Relaxed crystal structures

Co4N (Cmcm), relaxed in PBE:
{"group": "Cmcm", "cell": {"a": 2.602, "b": 9.978, "c": 7.685}, "sites": [["Co", "4c", 0, 0.0215, 0.25], ["Co", "8f", 0, 0.3619, 0.0217], ["Co", "4c", 0, 0.7501, 0.25], ["N", "4a", 0, 0, 0]]}

Mn3GeN (Cmcm), relaxed in PBE:
{"group": "Cmcm", "cell": {"a": 2.992, "b": 10.161, "c": 7.449}, "sites": [["Mn", "4c", 0, 0.0374, 0.25], ["Mn", "8f", 0, 0.3763, 0.0373], ["Ge", "4c", 0, 0.7478, 0.25], ["N", "4a", 0, 0, 0]]}
